Relaxed crystal structures

CsV2AsO8 (P-3), relaxed in r2SCAN:
{"group": "P-3", "cell": {"a": 5.144, "c": 8.44}, "sites": [["Cs", "1a", 0, 0, 0], ["V", "2d", "1/3", "2/3", 0.3145], ["As", "1b", 0, 0, 0.5], ["O", "2d", "1/3", "2/3", 0.1232], ["O", "6g", 0.0537, 0.3087, 0.3732]]}

Cs2LiVO4 (I-4), relaxed in r2SCAN:
{"group": "I-4", "cell": {"a": 5.947, "c": 8.156}, "sites": [["V", "2a", 0, 0, 0], ["Li", "2c", 0, 0.5, 0.25], ["Cs", "2b", 0, 0, 0.5], ["Cs", "2d", 0, 0.5, 0.75], ["O", "8g", 0.0624, 0.2284, 0.1203]]}

LiMgVO4 (I-4), relaxed in r2SCAN:
{"group": "I-4", "cell": {"a": 4.434, "c": 9.254}, "sites": [["V", "2a", 0, 0, 0], ["Mg", "2c", 0, 0.5, 0.25], ["Li", "2b", 0, 0, 0.5], ["O", "8g", 0.1995, 0.2456, 0.1061]]}
